Relaxed structures from a DFT study of the reaction SnH4(g) → SnH3* + H* (dissociative adsorption; SnH3 goes to the Ge atom and H to the Si atom) at neighbouring atoms of two dimers in one row (bare Si and bare Ge) on clean Si(001)-2×1

They can include metastable forms and reference structures, such as a clean host or a free molecule. Learned potentials proposed many of the starting structures, and made any amorphous part.

A slab (GeH36Si111Sn), relaxed in r2SCAN+rVV10 with the first 64 atoms held:
149
Lattice="15.3748 0 0 0 15.3748 0 0 0 25" pbc="T T F"
H 1.922 0.789 6
H 5.766 0.789 6
H 9.609 0.789 6
H 13.453 0.789 6
H 1.922 3.055 6
H 5.766 3.055 6
H 9.609 3.055 6
H 13.453 3.055 6
H 1.922 4.633 6
H 5.766 4.633 6
H 9.609 4.633 6
H 13.453 4.633 6
H 1.922 6.899 6
H 5.766 6.899 6
H 9.609 6.899 6
H 13.453 6.899 6
H 1.922 8.476 6
H 5.766 8.476 6
H 9.609 8.476 6
H 13.453 8.476 6
H 1.922 10.742 6
H 5.766 10.742 6
H 9.609 10.742 6
H 13.453 10.742 6
H 1.922 12.32 6
H 5.766 12.32 6
H 9.609 12.32 6
H 13.453 12.32 6
H 1.922 14.586 6
H 5.766 14.586 6
H 9.609 14.586 6
H 13.453 14.586 6
Si 1.922 1.922 6.968
Si 5.766 1.922 6.968
Si 9.609 1.922 6.968
Si 13.453 1.922 6.968
Si 1.922 5.766 6.968
Si 5.766 5.766 6.968
Si 9.609 5.766 6.968
Si 13.453 5.766 6.968
Si 1.922 9.609 6.968
Si 5.766 9.609 6.968
Si 9.609 9.609 6.968
Si 13.453 9.609 6.968
Si 1.922 13.453 6.968
Si 5.766 13.453 6.968
Si 9.609 13.453 6.968
Si 13.453 13.453 6.968
Si 0 1.922 8.327
Si 3.844 1.922 8.327
Si 7.687 1.922 8.327
Si 11.531 1.922 8.327
Si 0 5.766 8.327
Si 3.844 5.766 8.327
Si 7.687 5.766 8.327
Si 11.531 5.766 8.327
Si 0 9.609 8.327
Si 3.844 9.609 8.327
Si 7.687 9.609 8.327
Si 11.531 9.609 8.327
Si 0 13.453 8.327
Si 3.844 13.453 8.327
Si 7.687 13.453 8.327
Si 11.531 13.453 8.327
Si 3.885 0 9.679
Si 7.647 -0.001 9.678
Si 11.562 0.004 9.69
Si 15.348 0.003 9.691
Si 3.872 3.841 9.688
Si 7.651 3.843 9.692
Si 11.567 3.845 9.681
Si 15.326 3.843 9.676
Si 3.885 7.688 9.676
Si 7.658 7.69 9.681
Si 11.572 7.686 9.688
Si 15.348 7.685 9.691
Si 3.882 11.532 9.687
Si 7.645 11.53 9.692
Si 11.559 11.528 9.679
Si 15.335 11.531 9.672
Si 1.9 3.843 10.94
Si 1.91 11.531 10.936
Si 9.597 -0.001 10.952
Si 9.617 3.849 10.955
Si 1.938 7.692 10.956
Si 9.613 7.701 10.954
Si 9.611 11.523 10.955
Si 1.937 15.37 10.958
Si 13.456 0.018 11.137
Si 5.758 3.834 11.142
Si 13.449 3.844 11.133
Si 5.77 7.688 11.117
Si 13.461 7.671 11.141
Si 13.45 11.529 11.112
Si 5.766 15.372 11.126
Si 5.761 11.536 11.154
Si 1.922 1.926 12.276
Si 9.606 1.923 12.283
Si 1.923 5.761 12.272
Si 9.639 5.779 12.267
Si 1.96 9.622 12.269
Si 9.603 9.612 12.293
Si 1.961 13.44 12.271
Si 9.577 13.447 12.266
Si 5.766 1.909 12.548
Si 5.75 5.767 12.522
Si 5.749 9.593 12.537
Si 13.451 9.611 12.516
Si 13.454 13.454 12.507
Si 13.455 1.934 12.557
Si 13.453 5.751 12.559
Si 5.764 13.472 12.554
Si 7.783 5.795 13.748
Si 3.744 1.814 13.806
Si 7.784 1.802 13.818
Si 0.108 2.047 13.815
Si 11.427 2.034 13.815
Si 0.109 5.641 13.811
Si 11.419 5.688 13.8
Si 3.743 5.867 13.801
Si 3.734 9.55 13.8
Si 0.099 9.643 13.759
Si 7.778 9.582 13.763
Si 11.442 9.612 13.783
Si 0.097 13.418 13.76
Si 11.436 13.42 13.757
Si 3.736 13.513 13.8
Si 7.801 13.541 13.779
Si 1.025 0.035 14.536
Si 10.502 0.028 14.54
Si 2.866 3.841 14.544
Si 8.706 3.808 14.535
Si 1.032 7.651 14.533
Si 10.822 7.662 14.913
Si 0.814 11.53 14.947
Si 8.431 7.682 14.993
Si 3.213 11.532 14.974
Si 10.78 11.529 14.968
Ge 8.314 11.552 15.021
Si 10.918 3.857 15.242
Si 3.246 7.702 15.23
Si 3.238 15.357 15.231
Si 8.286 15.351 15.244
Si 0.642 3.845 15.279
H 7.891 7.65 16.381
H 3.699 11.53 16.386
Sn 7.237 11.57 17.4
H 7.423 10.04 18.181
H 7.946 12.752 18.435

A slab (GeH36Si111Sn), relaxed in r2SCAN+rVV10 with the first 64 atoms held:
149
Lattice="15.3748 0 0 0 15.3748 0 0 0 25" pbc="T T F"
H 1.922 0.789 6
H 5.766 0.789 6
H 9.609 0.789 6
H 13.453 0.789 6
H 1.922 3.055 6
H 5.766 3.055 6
H 9.609 3.055 6
H 13.453 3.055 6
H 1.922 4.633 6
H 5.766 4.633 6
H 9.609 4.633 6
H 13.453 4.633 6
H 1.922 6.899 6
H 5.766 6.899 6
H 9.609 6.899 6
H 13.453 6.899 6
H 1.922 8.476 6
H 5.766 8.476 6
H 9.609 8.476 6
H 13.453 8.476 6
H 1.922 10.742 6
H 5.766 10.742 6
H 9.609 10.742 6
H 13.453 10.742 6
H 1.922 12.32 6
H 5.766 12.32 6
H 9.609 12.32 6
H 13.453 12.32 6
H 1.922 14.586 6
H 5.766 14.586 6
H 9.609 14.586 6
H 13.453 14.586 6
Si 1.922 1.922 6.968
Si 5.766 1.922 6.968
Si 9.609 1.922 6.968
Si 13.453 1.922 6.968
Si 1.922 5.766 6.968
Si 5.766 5.766 6.968
Si 9.609 5.766 6.968
Si 13.453 5.766 6.968
Si 1.922 9.609 6.968
Si 5.766 9.609 6.968
Si 9.609 9.609 6.968
Si 13.453 9.609 6.968
Si 1.922 13.453 6.968
Si 5.766 13.453 6.968
Si 9.609 13.453 6.968
Si 13.453 13.453 6.968
Si 0 1.922 8.327
Si 3.844 1.922 8.327
Si 7.687 1.922 8.327
Si 11.531 1.922 8.327
Si 0 5.766 8.327
Si 3.844 5.766 8.327
Si 7.687 5.766 8.327
Si 11.531 5.766 8.327
Si 0 9.609 8.327
Si 3.844 9.609 8.327
Si 7.687 9.609 8.327
Si 11.531 9.609 8.327
Si 0 13.453 8.327
Si 3.844 13.453 8.327
Si 7.687 13.453 8.327
Si 11.531 13.453 8.327
Si 3.906 0.001 9.68
Si 7.67 -0.001 9.692
Si 15.36 0 9.684
Si 3.858 3.842 9.685
Si 7.626 3.842 9.679
Si 11.557 3.845 9.688
Si 15.32 3.844 9.689
Si 3.894 7.686 9.676
Si 7.674 7.688 9.687
Si 11.592 7.688 9.683
Si 15.345 7.686 9.676
Si 3.859 11.533 9.684
Si 7.626 11.533 9.679
Si 11.559 11.531 9.685
Si 15.321 11.531 9.686
Si 11.589 15.373 9.685
Si 1.954 0 10.939
Si 9.581 3.844 10.934
Si 1.936 7.684 10.927
Si 9.584 11.536 10.93
Si 1.9 3.842 10.959
Si 9.642 7.695 10.952
Si 1.9 11.533 10.955
Si 9.639 15.368 10.957
Si 5.787 0.002 11.144
Si 13.479 0.002 11.137
Si 5.737 3.834 11.133
Si 5.782 7.685 11.124
Si 13.473 7.686 11.142
Si 5.738 11.541 11.133
Si 13.436 11.523 11.147
Si 13.434 3.854 11.153
Si 1.922 1.912 12.277
Si 9.605 1.927 12.27
Si 1.861 5.775 12.263
Si 9.613 5.762 12.268
Si 1.854 9.597 12.253
Si 9.612 9.63 12.269
Si 9.601 13.437 12.283
Si 1.923 13.46 12.274
Si 13.45 1.922 12.546
Si 5.778 5.763 12.528
Si 5.776 9.606 12.519
Si 13.454 13.455 12.54
Si 5.757 1.922 12.558
Si 13.478 5.775 12.567
Si 13.48 9.602 12.557
Si 5.757 13.456 12.555
Si 3.732 5.774 13.744
Si 3.722 9.597 13.728
Si 3.732 1.798 13.821
Si 11.423 1.823 13.803
Si 0.098 2.016 13.806
Si 7.788 2.033 13.805
Si 7.792 5.643 13.798
Si 0.128 5.809 13.835
Si 11.433 5.873 13.8
Si 11.443 9.514 13.794
Si 0.126 9.568 13.828
Si 7.788 9.715 13.786
Si 7.778 13.344 13.812
Si 0.1 13.36 13.802
Si 11.434 13.547 13.805
Si 3.733 13.577 13.819
Si 2.786 3.799 14.533
Si 10.543 3.851 14.547
Si 8.668 7.683 14.499
Si 2.782 11.575 14.523
Si 8.67 15.372 14.52
Si 0.993 0.001 14.552
Si 10.57 11.526 14.569
Si 2.77 7.685 14.74
Si 0.581 3.885 15.184
Si 10.882 7.696 15.237
Si 0.579 11.49 15.18
Si 10.89 15.372 15.244
Si 3.219 -0.001 15.292
Si 8.311 3.841 15.272
Si 0.465 7.692 15.271
Ge 8.263 11.519 15.402
H 6.229 7.985 15.994
H 3.462 7.629 16.324
Sn 4.962 8.331 17.082
H 4.599 9.979 17.27
H 5.033 7.45 18.538

A slab (GeH36Si111Sn), relaxed in r2SCAN+rVV10 with the first 64 atoms held:
149
Lattice="15.3748 0 0 0 15.3748 0 0 0 25" pbc="T T F"
H 1.922 0.789 6
H 5.766 0.789 6
H 9.609 0.789 6
H 13.453 0.789 6
H 1.922 3.055 6
H 5.766 3.055 6
H 9.609 3.055 6
H 13.453 3.055 6
H 1.922 4.633 6
H 5.766 4.633 6
H 9.609 4.633 6
H 13.453 4.633 6
H 1.922 6.899 6
H 5.766 6.899 6
H 9.609 6.899 6
H 13.453 6.899 6
H 1.922 8.476 6
H 5.766 8.476 6
H 9.609 8.476 6
H 13.453 8.476 6
H 1.922 10.742 6
H 5.766 10.742 6
H 9.609 10.742 6
H 13.453 10.742 6
H 1.922 12.32 6
H 5.766 12.32 6
H 9.609 12.32 6
H 13.453 12.32 6
H 1.922 14.586 6
H 5.766 14.586 6
H 9.609 14.586 6
H 13.453 14.586 6
Si 1.922 1.922 6.968
Si 5.766 1.922 6.968
Si 9.609 1.922 6.968
Si 13.453 1.922 6.968
Si 1.922 5.766 6.968
Si 5.766 5.766 6.968
Si 9.609 5.766 6.968
Si 13.453 5.766 6.968
Si 1.922 9.609 6.968
Si 5.766 9.609 6.968
Si 9.609 9.609 6.968
Si 13.453 9.609 6.968
Si 1.922 13.453 6.968
Si 5.766 13.453 6.968
Si 9.609 13.453 6.968
Si 13.453 13.453 6.968
Si 0 1.922 8.327
Si 3.844 1.922 8.327
Si 7.687 1.922 8.327
Si 11.531 1.922 8.327
Si 0 5.766 8.327
Si 3.844 5.766 8.327
Si 7.687 5.766 8.327
Si 11.531 5.766 8.327
Si 0 9.609 8.327
Si 3.844 9.609 8.327
Si 7.687 9.609 8.327
Si 11.531 9.609 8.327
Si 0 13.453 8.327
Si 3.844 13.453 8.327
Si 7.687 13.453 8.327
Si 11.531 13.453 8.327
Si 3.911 0.001 9.681
Si 7.672 -0.001 9.686
Si 11.586 -0.001 9.682
Si 15.356 0 9.687
Si 3.866 3.849 9.695
Si 7.634 3.843 9.682
Si 11.538 3.839 9.677
Si 15.311 3.845 9.685
Si 3.913 7.687 9.681
Si 7.68 7.689 9.688
Si 11.584 7.688 9.677
Si 15.35 7.687 9.683
Si 3.868 11.526 9.695
Si 7.634 11.532 9.682
Si 11.539 11.535 9.676
Si 15.313 11.53 9.683
Si 1.957 0.001 10.938
Si 1.952 7.688 10.929
Si 9.585 11.526 10.949
Si 9.585 3.847 10.95
Si 1.89 3.85 10.954
Si 9.643 7.696 10.956
Si 1.891 11.527 10.952
Si 9.635 15.367 10.95
Si 5.793 0.001 11.142
Si 13.475 0 11.136
Si 5.752 3.846 11.143
Si 13.413 3.832 11.123
Si 5.797 7.687 11.14
Si 13.469 7.685 11.129
Si 5.753 11.529 11.144
Si 13.415 11.54 11.12
Si 1.922 1.922 12.276
Si 9.607 1.918 12.268
Si 1.912 5.789 12.282
Si 9.608 5.765 12.267
Si 1.913 9.59 12.279
Si 9.604 9.622 12.282
Si 9.602 13.444 12.277
Si 1.923 13.455 12.275
Si 13.432 1.919 12.544
Si 13.397 5.75 12.517
Si 5.83 5.767 12.55
Si 5.832 9.606 12.549
Si 13.402 9.622 12.51
Si 13.436 13.453 12.539
Si 5.779 1.923 12.552
Si 5.78 13.456 12.55
Si 3.748 1.807 13.808
Si 11.413 1.815 13.807
Si 0.088 2.017 13.791
Si 7.799 2.035 13.813
Si 0.033 5.636 13.77
Si 7.852 5.714 13.807
Si 3.789 5.788 13.768
Si 11.407 5.89 13.808
Si 11.421 9.49 13.81
Si 3.79 9.59 13.766
Si 0.036 9.734 13.767
Si 7.843 9.658 13.818
Si 7.792 13.345 13.818
Si 0.089 13.354 13.791
Si 11.421 13.541 13.805
Si 3.75 13.571 13.806
Si 8.68 -0.001 14.526
Si 2.829 3.814 14.538
Si 10.533 3.856 14.523
Si 0.771 7.685 14.52
Si 10.549 11.511 14.544
Si 2.83 11.563 14.534
Si 0.98 15.372 14.539
Si 8.544 7.686 14.908
Si 3.138 7.69 14.977
Si 0.599 3.841 15.242
Si 8.317 3.865 15.238
Si 0.6 11.529 15.242
Si 3.206 0.001 15.267
Si 10.967 7.689 15.317
Si 10.902 15.366 15.254
Ge 8.266 11.51 15.39
Sn 5.885 7.69 16.234
H 8.006 7.678 16.367
H 3.244 7.688 16.477
H 5.932 6.306 17.31
H 5.952 8.967 17.433

A slab (GeH36Si111Sn), relaxed in r2SCAN+rVV10 with the first 64 atoms held:
149
Lattice="15.3748 0 0 0 15.3748 0 0 0 25" pbc="T T F"
H 1.922 0.789 6
H 5.766 0.789 6
H 9.609 0.789 6
H 13.453 0.789 6
H 1.922 3.055 6
H 5.766 3.055 6
H 9.609 3.055 6
H 13.453 3.055 6
H 1.922 4.633 6
H 5.766 4.633 6
H 9.609 4.633 6
H 13.453 4.633 6
H 1.922 6.899 6
H 5.766 6.899 6
H 9.609 6.899 6
H 13.453 6.899 6
H 1.922 8.476 6
H 5.766 8.476 6
H 9.609 8.476 6
H 13.453 8.476 6
H 1.922 10.742 6
H 5.766 10.742 6
H 9.609 10.742 6
H 13.453 10.742 6
H 1.922 12.32 6
H 5.766 12.32 6
H 9.609 12.32 6
H 13.453 12.32 6
H 1.922 14.586 6
H 5.766 14.586 6
H 9.609 14.586 6
H 13.453 14.586 6
Si 1.922 1.922 6.968
Si 5.766 1.922 6.968
Si 9.609 1.922 6.968
Si 13.453 1.922 6.968
Si 1.922 5.766 6.968
Si 5.766 5.766 6.968
Si 9.609 5.766 6.968
Si 13.453 5.766 6.968
Si 1.922 9.609 6.968
Si 5.766 9.609 6.968
Si 9.609 9.609 6.968
Si 13.453 9.609 6.968
Si 1.922 13.453 6.968
Si 5.766 13.453 6.968
Si 9.609 13.453 6.968
Si 13.453 13.453 6.968
Si 0 1.922 8.327
Si 3.844 1.922 8.327
Si 7.687 1.922 8.327
Si 11.531 1.922 8.327
Si 0 5.766 8.327
Si 3.844 5.766 8.327
Si 7.687 5.766 8.327
Si 11.531 5.766 8.327
Si 0 9.609 8.327
Si 3.844 9.609 8.327
Si 7.687 9.609 8.327
Si 11.531 9.609 8.327
Si 0 13.453 8.327
Si 3.844 13.453 8.327
Si 7.687 13.453 8.327
Si 11.531 13.453 8.327
Si 3.908 0.001 9.68
Si 7.674 -0.001 9.687
Si 15.357 0 9.685
Si 3.859 3.844 9.685
Si 7.626 3.845 9.683
Si 11.546 3.843 9.685
Si 15.307 3.844 9.682
Si 3.908 7.686 9.678
Si 7.675 7.688 9.686
Si 11.594 7.688 9.682
Si 15.357 7.687 9.684
Si 3.862 11.531 9.685
Si 7.626 11.53 9.682
Si 11.55 11.533 9.683
Si 15.312 11.531 9.681
Si 11.59 15.373 9.687
Si 1.953 0.001 10.938
Si 1.888 3.843 10.939
Si 9.58 3.847 10.946
Si 1.953 7.687 10.936
Si 9.644 7.693 10.947
Si 1.891 11.53 10.94
Si 9.584 11.531 10.938
Si 9.637 15.368 10.956
Si 5.793 0.002 11.137
Si 13.48 0.002 11.142
Si 5.737 3.844 11.139
Si 13.421 3.845 11.143
Si 5.791 7.685 11.133
Si 13.482 7.686 11.139
Si 5.739 11.529 11.14
Si 13.427 11.531 11.139
Si 1.92 1.922 12.267
Si 9.604 1.923 12.273
Si 1.917 5.767 12.264
Si 9.607 5.768 12.27
Si 1.922 9.606 12.266
Si 9.608 9.622 12.267
Si 9.6 13.439 12.283
Si 1.922 13.453 12.264
Si 5.765 1.923 12.546
Si 5.767 5.767 12.546
Si 5.771 9.601 12.541
Si 13.448 9.609 12.543
Si 5.767 13.456 12.542
Si 13.455 13.453 12.548
Si 13.448 1.923 12.552
Si 13.439 5.767 12.552
Si 3.739 1.814 13.8
Si 11.418 1.826 13.806
Si 0.104 2.026 13.803
Si 7.785 2.035 13.808
Si 0.097 5.654 13.798
Si 7.803 5.673 13.78
Si 3.736 5.869 13.794
Si 11.415 5.896 13.815
Si 3.744 9.496 13.796
Si 11.427 9.495 13.802
Si 0.102 9.715 13.799
Si 7.805 9.691 13.771
Si 0.109 13.346 13.803
Si 7.777 13.346 13.813
Si 11.431 13.547 13.805
Si 3.742 13.563 13.795
Si 0.998 -0.001 14.536
Si 8.659 0 14.529
Si 2.851 3.841 14.532
Si 10.535 3.863 14.531
Si 0.976 7.683 14.534
Si 2.867 11.529 14.524
Si 10.559 11.519 14.54
Si 8.586 7.687 14.709
Si 8.309 3.862 15.243
Si 10.882 15.373 15.242
Si 3.223 -0.001 15.26
Si 0.628 3.842 15.26
Si 3.205 7.682 15.252
Si 10.924 7.701 15.311
Si 0.647 11.528 15.253
Ge 8.27 11.507 15.371
H 7.916 7.605 16.277
H 5.773 9.387 16.582
Sn 6.731 8.303 17.462
H 5.938 6.889 17.971
H 7.742 9.004 18.634
